Relaxed crystal structures

Y5Pt3 (P63/mcm), relaxed in r2SCAN:
{"group": "P6_3/mcm", "cell": {"a": 8.454, "c": 6.189}, "sites": [["Y", "4d", "1/3", "2/3", 0], ["Y", "6g", 0.2483, 0, 0.25], ["Pt", "6g", 0.6058, 0, 0.25]]}

Lu5In3 (P63/mcm), relaxed in r2SCAN:
{"group": "P6_3/mcm", "cell": {"a": 8.846, "c": 6.387}, "sites": [["Lu", "4d", "1/3", "2/3", 0], ["Lu", "6g", 0.2368, 0, 0.25], ["In", "6g", 0.5994, 0, 0.25]]}
